Relaxed structures from a DFT study of randomly placed interstitial O atoms in RuSi (Pm-3m); 11.8 per 100 lattice sites

They can include metastable forms, forms that only their symmetry keeps from distorting, and reference structures, such as a clean host or a free molecule. Many lattices were held, and may come from another functional. Learned potentials proposed many of the starting structures, and made any amorphous part.

A periodic cell (25 O, 106 Ru and 106 Si atoms), relaxed in PBEsol with the lattice free:
237
Lattice="0.1445 -12.1727 6.2134 2.8343 -6.0117 -12.2087 14.7297 2.9242 3.2331" pbc="T T T"
Ru 2.91 -6.233 -11.973
Si 4.375 -7.704 -10.541
Si 7.398 -4.621 -10.163
Si 10.405 -4.582 -10.163
Ru 2.83 -9.229 -9.569
Ru 5.805 -9.45 -9.317
Ru 3.008 -6.255 -9.006
Ru 8.866 -6.021 -8.888
Ru 5.825 -5.735 -8.86
Ru 14.685 -3.327 -8.767
Ru 11.8 -5.694 -8.575
O 5.899 -7.753 -8.085
Si 7.451 -10.619 -7.751
O 11.721 -8.449 -7.677
Si 3.97 -11.211 -7.554
Si 13.289 -7.611 -7.571
Si 4.572 -13.636 -7.464
O 2.834 -9.895 -7.503
Si 7.572 -7.643 -7.541
Si 4.394 -4.351 -7.46
O 5.183 -10.021 -7.423
Si 10.279 -7.418 -7.36
Si 16.156 -4.703 -7.406
Si 7.367 -4.565 -7.39
Si 10.238 -4.539 -7.331
Si 4.369 -7.275 -7.219
Si 13.207 -4.48 -7.211
Ru 9.038 -12.034 -6.584
Ru 6.173 -11.979 -6.214
Ru 14.559 -9.17 -6.18
Ru 8.855 -9.115 -6.221
Ru 6.084 -2.774 -6.239
Ru 6.513 -15.737 -6.08
Ru 14.62 -6.231 -6.147
Ru 2.848 -5.788 -6.055
O 4.915 -14.491 -5.959
Ru 8.64 -6.192 -5.948
Ru 5.716 -5.688 -5.875
Ru 8.859 -3.387 -5.89
Ru 3.003 -8.638 -5.754
Ru 14.789 -3.278 -5.85
Ru 3.061 -15.488 -5.729
Ru 5.797 -9.014 -5.66
Ru 11.678 -6.068 -5.655
Ru 11.878 -3.09 -5.733
Ru 3.094 -12.396 -5.632
Ru 11.686 -12.024 -5.633
Ru 11.694 -9.044 -5.535
Si 7.17 -13.689 -4.781
Si 15.989 -7.542 -4.728
O 3.818 -2.778 -4.658
Si 10.074 -7.606 -4.577
Si 1.316 -4.371 -4.61
O 15.829 -11.796 -4.51
O 8.834 -11.498 -4.539
Si 4.342 -10.587 -4.493
Si 7.296 -10.566 -4.497
Si 13.304 -10.54 -4.485
Si 7.178 -7.558 -4.501
Si 7.253 -4.461 -4.461
Si 4.599 -16.828 -4.37
O 8.881 -14.091 -4.43
Si 10.592 -13.719 -4.394
Si 13.121 -13.65 -4.364
Si 13.302 -7.567 -4.427
Si 4.462 -7.45 -4.433
Si 13.335 -4.603 -4.393
Si 4.398 -4.451 -4.361
Si 10.333 -4.531 -4.409
Si 10.268 -1.661 -4.418
Si 16.169 -1.726 -4.443
Si 13.134 -1.534 -4.399
Si 4.432 -13.801 -4.26
Si 10.316 -10.536 -4.296
Si 16.625 -10.234 -4.346
Si 16.31 -4.485 -4.243
O 13.484 -12.146 -3.505
Ru 5.96 -12.178 -3.333
Ru 14.931 -8.992 -3.231
Ru 8.485 -9.046 -3.065
Ru 8.321 -6.103 -3.071
Ru 14.966 -6.015 -3.115
Ru 2.776 -5.611 -3.13
Ru 6.036 -15.118 -3.04
Ru 8.784 -3.152 -3.04
Ru 3.126 -15.404 -2.942
Ru 2.766 -9.553 -2.926
Ru 5.576 -6.133 -2.91
O 10.287 -5.485 -2.907
Ru 14.692 -3.074 -2.923
Ru 5.666 -9.264 -2.84
Ru 12.193 -9.115 -2.81
O 10.366 -8.033 -2.847
Ru 12.28 -6.063 -2.83
Ru 5.873 -3.227 -2.804
Ru 11.797 -2.968 -2.834
Ru 2.857 -12.459 -2.748
Ru 11.477 -11.968 -2.723
Ru 11.841 -14.93 -2.59
Ru 2.905 -2.873 -2.649
Ru 8.942 -15.298 -2.535
Ru 15.128 -12.668 -2.42
Ru 8.675 -11.927 -2.433
O 2.763 -7.516 -2.283
O 14.785 -10.676 -1.987
Si 7.361 -13.66 -1.612
Si 7.183 -7.588 -1.558
Si 10.228 -1.635 -1.559
Si 10.237 -13.509 -1.466
Si 16.43 -7.606 -1.544
Si 7.292 -4.597 -1.502
Si 1.385 -4.522 -1.527
Si 4.466 -13.812 -1.384
O 5.18 -12.144 -1.366
Si 1.514 -10.803 -1.38
Si 4.335 -7.68 -1.425
Si 4.296 -4.62 -1.424
Si 10.34 -4.498 -1.415
Si 13.292 -4.424 -1.416
Si 16.122 -4.367 -1.401
Si 7.367 -1.693 -1.401
Si 4.255 -10.584 -1.289
Si 7.274 -10.433 -1.338
Si 1.253 -7.913 -1.304
Si 13.266 -7.545 -1.254
Si 4.378 -1.552 -1.269
Si 13.19 -1.549 -1.35
Si 13.163 -10.59 -1.214
O 14.846 -8.348 -1.192
Si 10.357 -7.581 -1.166
Si 1.553 -1.522 -1.187
Si 13.409 -13.839 -1.105
Si 10.308 -10.593 -1.104
Si 16.431 -14.037 -1.013
Si 16.319 -10.937 -1.03
Ru 8.885 -0.182 -0.254
Ru 2.782 -15.197 -0.195
Ru 8.703 -8.907 -0.154
Ru 8.756 -6.043 -0.215
Ru 5.796 -6.166 -0.071
Ru 8.77 -3.162 -0.141
Ru 5.781 -9.071 0.002
Ru 11.767 -5.968 -0.031
Ru 14.722 -5.739 -0.044
Ru 14.631 -2.882 0.023
Ru 11.814 -9.032 0.109
Ru 2.879 -6.06 0.056
Ru 5.829 -3.267 0.058
Ru 2.9 -3.169 0.094
Ru 11.718 -3.011 0.074
Ru 11.724 0.009 0.1
Ru 14.636 0.019 0.128
O 9.632 -13.557 0.171
Ru 12.007 -12.088 0.228
Ru 2.849 -9.016 0.241
Ru 5.947 -0.432 0.227
Ru 14.906 -12.568 0.361
Ru 8.691 -11.678 0.358
Ru 2.979 -0.282 0.413
Ru 3.029 -11.776 0.484
Ru 14.665 -9.565 0.6
Ru 5.944 -12.046 0.654
O 1.945 -13.499 0.751
O 14.618 -7.448 1.096
Si 7.341 -7.445 1.312
Si 7.342 -4.65 1.326
Si 1.483 -4.665 1.424
Si 4.362 -4.673 1.433
Si 10.353 -4.64 1.432
Si 7.362 -1.758 1.45
Si 10.365 -7.555 1.502
Si 4.324 -7.495 1.47
Si 10.433 -1.561 1.492
Si 16.128 -11.018 1.649
Si 4.522 -10.36 1.617
Si 13.279 -4.704 1.607
Si 4.389 -1.803 1.578
Si 13.271 -1.62 1.63
Si 10.326 -10.832 1.714
Si 13.207 1.373 1.745
Si 7.307 -13.792 1.83
Si 7.233 -10.474 1.839
Si 1.496 -7.751 1.756
Si 4.488 -13.303 1.93
Si 13.227 -10.835 1.865
Si 1.499 -10.505 1.909
Si 10.34 1.439 1.874
Si 13.375 -7.857 2.239
O 8.875 -1.104 2.17
Si 1.609 -13.527 2.392
Ru 8.759 -8.818 2.642
Ru 8.791 -6.037 2.626
Ru 8.798 -3.294 2.634
Ru 5.871 -8.691 2.816
Ru 5.886 -5.89 2.798
Ru 11.752 -6.179 2.915
Ru 11.459 -9.259 3.009
Ru 2.92 -6.261 3.023
Ru 11.705 -3.19 3.008
Ru 14.668 -3.226 2.968
Ru 5.918 -2.96 3.005
Ru 8.889 -12.546 3.105
Ru 11.782 -0.23 3.077
Ru 14.696 -0.191 3.053
Ru 14.655 -12.387 3.233
Ru 11.752 -12.171 3.223
Ru 3.096 -9.2 3.216
O 8.129 -10.648 3.44
Ru 15.089 -9.015 3.548
Ru 6.029 -12.513 3.553
Ru 3.108 -12.146 3.596
Ru 14.599 -6.202 3.83
Si 4.991 -10.451 4.193
O 13.11 -9.404 4.339
Si 7.536 -7.532 4.28
Si 7.346 -4.505 4.29
Si 10.638 -4.735 4.499
Si 13.26 -1.68 4.527
Si 4.545 -7.515 4.571
Si 13.187 -4.489 4.565
O 8.991 -5.116 4.701
Si 13.35 -11.076 4.768
Si 10.757 -7.853 4.792
Si 1.681 -10.652 4.893
Si 7.488 -10.809 5.046
Si 10.531 -10.587 5.005
O 9.086 -7.732 5.16
Si 13.554 -7.899 5.293
Ru 6.212 -8.904 5.71
Ru 11.919 -6.137 5.886
Ru 14.697 -3.186 5.899
O 5.443 -10.59 6.72
Ru 8.925 -9.528 6.658
Ru 11.826 -9.056 6.826
Ru 14.934 -9.124 6.803
Ru 15.002 -6.19 6.787
Si 13.476 -8.016 8.329

A periodic cell (25 O, 106 Ru and 106 Si atoms), relaxed in PBEsol with the lattice free:
237
Lattice="-3.1629 5.8239 -11.8565 2.7638 -12.1972 -6.1016 -15.284 -3.2662 -0.3074" pbc="T T T"
Ru -15.228 -9.224 -17.902
O -6.33 -5.528 -16.751
Si -7.947 -7.905 -16.613
Si -4.901 -7.899 -16.632
Si -11.107 -8.396 -16.492
Si -7.862 -4.64 -16.497
Si -4.807 -4.635 -16.51
Si -1.661 -4.519 -16.477
Si -13.887 -7.876 -16.425
Ru -12.748 -9.832 -15.259
Ru -3.263 -5.924 -15.296
Ru -15.676 -6.283 -15.177
Ru -3.343 -3.1 -15.152
Ru -6.327 -8.902 -15.057
O -2.407 -8.027 -15.122
O -10.813 -7.324 -15.138
Ru -12.763 -6.215 -15.106
Ru -8.992 -6.193 -15.082
Ru -15.49 -3.42 -15.147
Ru -12.392 -3.414 -15.075
Ru -6.33 -3.251 -15.002
Ru -9.325 -3.236 -14.996
Ru -0.274 -5.928 -14.834
Ru -6.169 -6.101 -14.693
Si -14.504 -11.186 -14.249
Si -14.127 -7.803 -13.824
Si -17.229 -1.993 -13.762
Si -14.156 -1.853 -13.79
O -10.003 -9.108 -13.659
Si -11.381 -8.176 -13.736
Si -10.85 -4.896 -13.674
Si -14.028 -4.771 -13.676
Si -1.85 -4.619 -13.657
Si -7.804 -4.728 -13.586
Si -4.683 -4.613 -13.646
Si -11.025 -2.082 -13.642
Si -4.833 -7.825 -13.537
Si -1.697 -7.543 -13.51
Si -7.775 -1.804 -13.512
Si -4.699 -1.779 -13.548
Si -7.696 -7.591 -13.407
Si -1.756 -1.691 -13.442
O -13.317 -0.173 -13.355
Si -4.678 1.202 -13.36
Si -7.877 1.141 -13.349
Si -10.827 1.139 -13.199
Ru -3.355 -6.221 -12.511
O -14.117 -11.031 -12.429
Ru -12.909 -9.209 -12.344
Ru -15.416 -6.279 -12.29
Ru -12.338 -6.32 -12.321
Ru -15.608 -3.424 -12.284
Ru -15.934 -0.582 -12.333
O -11.52 -10.85 -12.25
Ru -3.562 -9.57 -12.15
Ru -9.253 -6.141 -12.204
Ru -5.993 -3.257 -12.165
Ru -3.156 -3.291 -12.242
Ru -12.659 -3.219 -12.234
Ru -6.32 -9.202 -12.108
Ru -9.801 -3.293 -12.106
Ru -15.223 2.589 -12.094
Ru -3.428 3.552 -12.145
Ru -0.743 -9.179 -12.05
Ru -0.529 -5.836 -12.001
Ru -3.27 -0.458 -12.004
Ru -6.207 -0.272 -12.044
Ru -9.128 -0.353 -11.941
Ru -6.209 -6.247 -11.83
Ru -9.299 2.542 -11.789
Ru -12.238 2.798 -11.765
Ru -6.313 2.775 -11.846
Ru -9.115 -9.129 -11.716
Ru -12.197 -0.125 -11.414
O -7.859 -3.323 -11.288
Si -14.09 -1.699 -11.168
Si -11.125 -7.98 -10.949
Si -4.652 -7.824 -10.897
Si -14.028 -4.858 -10.885
O -13.131 -12.595 -10.755
Si -14.117 -7.865 -10.825
Si -16.987 1.141 -10.784
O -3.475 2.035 -10.775
Si -4.841 -11 -10.664
Si -10.723 -10.772 -10.703
Si -10.947 -5.041 -10.733
Si -14.307 0.846 -10.694
Si -4.88 4.636 -10.71
Si -1.805 -10.711 -10.576
Si -1.562 -7.487 -10.602
Si -4.951 -1.711 -10.587
Si -1.911 1.159 -10.638
Si -14.145 -11.178 -10.545
Si -7.77 -10.881 -10.486
O -3.182 -6.964 -10.468
Si -7.986 -4.976 -10.533
Si -4.896 -4.711 -10.496
Si -1.751 -4.465 -10.482
Si -1.74 -1.738 -10.549
Si -4.971 1.121 -10.498
Si -7.548 -7.878 -10.403
Si -11.014 -2.019 -10.447
Si -7.876 -1.755 -10.448
Si -7.815 1.209 -10.444
Si -10.501 1.028 -10.263
Ru -12.869 -9.5 -9.488
Ru -3.447 -3.103 -9.474
O -14.213 -1.812 -9.477
Ru -16.016 -0.566 -9.501
Ru -12.4 -6.624 -9.412
Ru -9.391 -6.628 -9.359
Ru -15.26 -6.395 -9.384
Ru -12.504 -3.764 -9.388
Ru -15.779 -3.545 -9.415
O -4.79 -8.207 -9.203
Ru -9.605 -3.68 -9.195
Ru -12.777 1.783 -9.182
Ru -3.411 -9.816 -9.092
Ru -6.233 -9.656 -9.126
Ru -0.404 -5.963 -9.065
Ru -6.442 -0.347 -9.131
Ru -9.232 -12.442 -8.972
Ru -6.422 -12.396 -9.011
Ru -0.643 -8.925 -9.029
Ru -6.392 -3.199 -9.036
Ru -9.38 -0.75 -8.996
Ru -3.475 -0.323 -8.969
Ru -6.3 2.43 -8.983
Ru -12.049 -12.193 -8.919
Ru -8.965 -9.496 -8.939
Ru -6.475 -6.034 -8.948
Ru -3.257 -5.781 -8.698
O -10.718 1.913 -8.733
Ru -3.496 2.582 -8.739
Ru -12.368 -0.958 -8.626
O -11.093 -9.362 -8.392
Si 1.27 -10.21 -7.916
Si -13.978 -7.96 -7.872
Si -10.955 -7.732 -7.896
Si -10.988 -5.095 -7.898
Si -14.012 -4.989 -7.877
Si -13.948 -10.993 -7.752
Si -7.774 -7.886 -7.67
Si -8.022 -4.864 -7.681
Si -4.875 -4.542 -7.651
O -2.249 -3.01 -7.721
Si -4.973 -1.67 -7.728
Si -14.232 0.663 -7.745
Si -1.977 1.127 -7.701
Si -1.774 -10.641 -7.62
Si -1.833 -7.46 -7.58
Si -4.761 -7.425 -7.609
Si -7.823 1.4 -7.589
Si -7.675 -13.769 -7.481
Si -10.583 -10.886 -7.54
Si -7.662 -10.898 -7.516
Si -4.76 -10.875 -7.477
Si -7.752 -1.618 -7.529
Si -1.811 -1.385 -7.51
Si -10.721 -13.617 -7.429
Si -1.531 -4.61 -7.423
Si -10.703 -2.031 -7.439
Si -4.743 1.26 -7.266
Si -10.682 1.473 -7.066
Si -13.913 -1.816 -7.045
O -4.516 -3.058 -6.758
Ru -15.97 -0.734 -6.818
Ru -12.423 -3.704 -6.56
Ru -3.298 -12.616 -6.503
Ru -9.514 -6.652 -6.456
Ru -12.442 -6.552 -6.463
Ru -15.483 -3.595 -6.518
Ru -0.563 -12.243 -6.299
O 1.249 -11.021 -6.339
Ru -9.542 -3.813 -6.32
Ru -12.475 -9.385 -6.166
Ru -0.546 -9.016 -6.186
Ru -3.431 -8.757 -6.223
Ru -6.727 -3.247 -6.221
Ru -12.102 -12.164 -6.088
Ru -6.172 -12.235 -6.083
Ru -9.205 -9.558 -6.061
Ru -6.266 -9.317 -6.131
Ru -6.652 -6.386 -6.133
Ru -0.022 -6.179 -6.091
Ru -6.157 -0.357 -6.08
Ru -9.04 0.098 -6.103
Ru -9.112 -12.444 -6.027
O -4.863 -5.257 -5.995
Ru 0.011 -3.274 -5.98
Ru -2.828 -5.909 -5.939
Ru -3.122 -0.072 -5.903
Ru -11.74 -0.154 -5.804
Ru -2.869 -3.024 -5.548
O -13.48 -1.212 -5.507
O -9.27 -1.952 -5.374
Si -10.946 -7.972 -4.975
Si -11.134 -5.064 -4.995
Si -13.879 -4.934 -5.025
Si -13.938 -7.92 -4.856
Si -7.959 -7.864 -4.805
Si -10.899 -10.662 -4.702
Si -1.74 -7.587 -4.663
Si -7.672 -10.774 -4.607
Si 1.362 -7.57 -4.612
Si -7.345 -4.758 -4.574
Si -4.746 -1.737 -4.595
Si -1.222 1.206 -4.585
Si -4.679 -7.666 -4.542
Si -7.695 -1.87 -4.513
Si -4.446 -4.652 -4.354
Si -1.528 -4.661 -4.398
Si -1.555 -1.488 -4.424
Si -10.6 -1.637 -4.268
O -8.982 -4.567 -4.224
Si -13.65 -1.739 -3.927
Ru -15.132 -3.532 -3.657
Ru -9.698 -6.504 -3.639
Ru -12.581 -6.411 -3.517
Ru -11.994 -3.395 -3.386
Ru -5.899 -6.187 -3.152
Ru -6.459 -0.425 -3.176
Ru -2.995 -6.26 -3.091
Ru -0.018 -6.092 -3.064
Ru -6.113 -3.294 -3.15
O -4.36 -0.841 -3.128
Ru -2.717 0.392 -3.057
Ru -0.221 -3.216 -3.049
Ru -3.14 -3.443 -2.774
Ru -8.993 -3.117 -2.729
O -7.889 -6.272 -2.372
Si -13.321 -4.703 -1.984
Si -1.944 -1.577 -1.839
O -14.826 -3.94 -1.653
Si -10.578 -4.362 -1.611
Si -4.597 -1.808 -1.632
Si -7.699 -1.658 -1.47

A periodic cell (25 O, 106 Ru and 106 Si atoms), relaxed in PBEsol with the lattice free:
237
Lattice="0.0145 -6.3954 12.1789 -8.8782 8.9767 5.768 -12.0465 -9.1987 -2.8645" pbc="T T T"
Ru -12.004 -9.181 -2.704
Si -13.595 -7.563 -1.5
Si -10.614 -7.692 -1.347
Ru -6.106 -2.971 -0.554
Ru -9.005 -6.486 -0.015
O -13.328 -8.293 0.1
Ru -11.965 -5.852 0.144
Ru -11.569 -9.373 0.183
Ru -15.035 -5.973 0.176
O -7.565 -3.1 1.178
Si -10.703 -1.386 1.247
O -5.096 -2.927 1.278
Si -7.5 -4.818 1.38
Si -4.614 -4.586 1.393
Si -13.603 -1.575 1.429
Si -1.284 -1.441 1.447
Si -10.642 -4.555 1.529
Si -7.619 -1.347 1.488
Si -10.448 -7.616 1.566
Si -13.508 -4.534 1.575
Si -16.53 -1.754 1.564
Si -4.404 -1.303 1.57
Si -13.448 -7.478 1.695
Si -16.407 -4.651 1.681
Ru -9.342 -2.902 2.492
Ru -12.136 0.097 2.625
Ru -12.085 -2.885 2.673
Ru -15.078 -0.031 2.664
Ru -9.046 -5.837 2.763
Ru -5.913 -5.781 2.829
Ru -2.757 -2.415 2.901
Ru -6.148 -0.162 2.93
Ru -3.322 0.342 2.948
Ru -12.081 -12.215 3.027
Ru -11.959 -8.962 3.015
Ru -11.996 -6.001 3.023
Ru -17.939 -0.441 2.999
Ru -9.128 -0.128 3.028
Ru -5.941 2.917 3.006
Ru -8.937 -8.753 3.1
Ru -8.836 2.862 3.052
Ru -14.923 -5.992 3.159
Ru -17.856 -3.314 3.187
Ru -14.929 -3.039 3.16
Ru -5.508 -3.004 3.398
O -7.772 -3.08 3.774
Si -13.731 1.607 4.045
Si -10.436 1.371 4.188
Si -16.443 1.277 4.304
Si -7.432 1.346 4.341
Si -13.276 4.561 4.331
Si -10.395 -1.967 4.437
Si -16.365 -1.588 4.398
Si -4.376 -1.257 4.377
Si -13.33 -7.666 4.499
Si -16.527 -4.755 4.453
Si -13.327 -4.668 4.486
Si -7.559 -4.715 4.493
Si -7.349 4.416 4.478
Si -10.321 4.507 4.475
Si -7.4 -8.005 4.635
Si -13.291 -2.12 4.606
Si -19.22 -1.851 4.564
Si -7.153 -1.663 4.616
Si -1.165 -1.42 4.57
O -12.84 -0.483 4.559
Si -4.39 1.691 4.559
Si -10.261 -5.238 4.703
Si -4.626 -4.826 4.675
Si -10.488 -11.268 4.833
Si -13.252 -11.15 4.812
Si -10.513 -7.906 4.785
O -2.865 -1.919 5.082
O -7.41 -6.409 5.227
O -10.453 -3.588 5.199
Ru -14.943 3.135 5.558
Ru -5.731 0.038 5.803
Ru -14.801 0.223 5.838
O -8.36 1.215 5.846
O -10.943 1.283 5.834
Ru -11.634 6.124 5.762
Ru -2.874 0.356 5.892
Ru -8.829 3.323 5.916
Ru -8.711 6.084 5.9
Ru -8.776 -9.306 6.031
O -13.948 -8.375 6.038
Ru -14.883 -6.452 6.03
O -15.726 -4.589 5.999
Ru -8.845 -0.869 5.996
Ru -5.858 2.98 5.963
Ru -11.878 3.294 5.985
Ru -11.662 -9.69 6.086
Ru -12.028 -6.248 6.073
Ru -18.061 -3.377 6.111
Ru -17.631 -0.432 6.069
Ru -5.936 -3.638 6.186
Ru -15.119 -2.614 6.172
Ru -12.375 -3.427 6.335
Ru -11.76 -0.678 6.328
Ru -5.745 -6.455 6.435
Ru -12.08 -12.578 6.485
Ru -9.173 -6.48 6.51
Ru -8.802 -3.681 6.54
Ru -2.905 -3.33 6.614
Si -4.711 -1.634 7.172
Si -13.462 1.639 7.164
Si -16.496 -8.006 7.348
Si -10.723 -7.942 7.347
Si -16.361 1.436 7.314
Si -7.396 1.357 7.331
Si -4.388 1.5 7.378
Si -10.373 4.479 7.446
Si -7.349 4.458 7.446
O -4.013 -6.201 7.539
Si -16.661 -5.063 7.54
Si -19.319 -1.879 7.47
Si -10.415 1.043 7.542
Si -13.675 -11.145 7.559
Si -7.32 -7.904 7.572
Si -13.702 -4.844 7.634
Si -13.537 -1.561 7.587
Si -13.445 -8.005 7.731
Si -1.767 -5.129 7.75
Si -10.325 -1.981 7.663
Si -7.703 -2.004 7.7
Si -10.82 -11.142 7.762
Si -7.329 -5.019 7.817
Si -10.488 -4.935 7.782
Si -4.497 -4.547 7.808
Si -4.473 -8.007 7.878
Si -16.204 -1.419 7.865
O -6.087 -1.987 8.246
O -9.2 -11.084 8.347
Ru -15.152 -9.556 8.59
Ru -5.881 0.122 8.642
Ru -8.898 2.692 8.614
Ru -3.084 -0.963 8.665
Ru -11.895 2.492 8.726
Ru -8.865 5.925 8.729
Ru -8.819 -0.244 8.835
Ru -14.722 0.294 8.756
Ru -5.979 -9.562 8.878
Ru -15.115 -6.589 8.923
Ru -5.978 2.869 8.909
Ru -8.747 -9.027 8.976
O -10.801 -8.436 9.001
Ru -18.174 -3.891 8.984
Ru -15.43 -3.626 8.992
Ru -12.367 -9.84 9.055
Ru -18.042 -6.746 9.052
Ru -12.237 -6.076 9.054
O -13.666 -2.536 9.078
O -18.555 -1.734 9.076
Ru -11.695 -0.346 9.145
O -11.308 4.518 9.061
Ru -11.587 -3.273 9.178
Ru -12.027 -12.677 9.407
Ru -5.99 -6.638 9.368
Ru -8.907 -6.188 9.374
Ru -2.903 -3.769 9.443
Ru -8.776 -3.325 9.403
Ru -2.673 -6.674 9.511
Ru -5.911 -3.802 9.467
Si -7.546 4.364 10.132
Si -7.437 1.301 10.214
Si -10.345 1.38 10.276
Si -7.489 -10.808 10.371
Si -13.407 -7.852 10.377
Si -13.261 1.211 10.401
O -15.991 -9.54 10.546
Si -16.492 -7.881 10.454
Si -19.282 -5.271 10.471
Si -16.607 -5.151 10.473
Si -13.778 -4.95 10.466
Si -4.463 -2.048 10.486
Si -13.183 -1.657 10.533
Si -10.25 -1.692 10.542
Si -7.607 -7.815 10.639
Si -10.535 -7.624 10.56
Si -16.339 -1.974 10.604
Si -10.395 4.497 10.555
Si -10.866 -10.891 10.708
Si -4.384 -7.988 10.687
Si -4.39 -5.159 10.719
Si -1.285 -5.036 10.743
Si -10.482 -4.817 10.65
Si -13.555 -11.079 10.8
Si -7.433 -4.986 10.826
Si -7.652 -1.895 10.849
O -9.138 -11.08 11.03
Ru -6.006 -0.357 11.361
Ru -8.859 2.91 11.43
Ru -11.81 2.842 11.523
Ru -14.766 -0.392 11.731
Ru -8.951 0.075 11.697
Ru -9.319 -9.073 11.84
Ru -12.407 -3.48 11.802
Ru -12.217 -9.275 11.899
Ru -14.977 -6.643 11.889
Ru -11.975 -6.309 11.939
Ru -18.133 -3.875 11.934
Ru -15.299 -3.703 11.911
Ru -11.867 0.034 12.011
Ru -17.923 -6.833 12.099
Ru -5.959 -6.485 12.203
Ru -5.855 -3.302 12.243
Ru -2.943 -3.26 12.242
O -10.542 -2.432 12.197
Ru -8.94 -6.378 12.262
Ru -2.97 -6.307 12.308
Ru -8.693 -3.591 12.309
Ru -15.029 -9.525 12.503
Si -13.668 -5.061 13.309
Si -16.411 -1.851 13.271
Si -13.28 -1.7 13.262
Si -7.513 1.107 13.333
Si -16.57 -5.19 13.416
O -6.646 -0.456 13.438
Si -19.499 -5.248 13.49
Si -4.529 -4.821 13.545
Si -10.243 0.916 13.629
O -8.924 3.686 13.604
Si -10.423 -4.965 13.654
Si -7.378 -4.968 13.714
Si -7.418 -2.066 13.707
Si -4.457 -2.03 13.703
Si -10.359 -2.037 13.875
O -13.279 -3.393 13.956
Ru -15.376 -3.54 14.822
Ru -11.872 -0.54 14.942
Ru -18.066 -4.111 14.96
Ru -8.915 -0.655 15.138
Ru -8.717 2.158 15.212
Ru -11.71 -3.416 15.331
Ru -5.914 -0.569 15.444
Si -10.161 0.996 16.655
Si -7.294 0.986 16.656
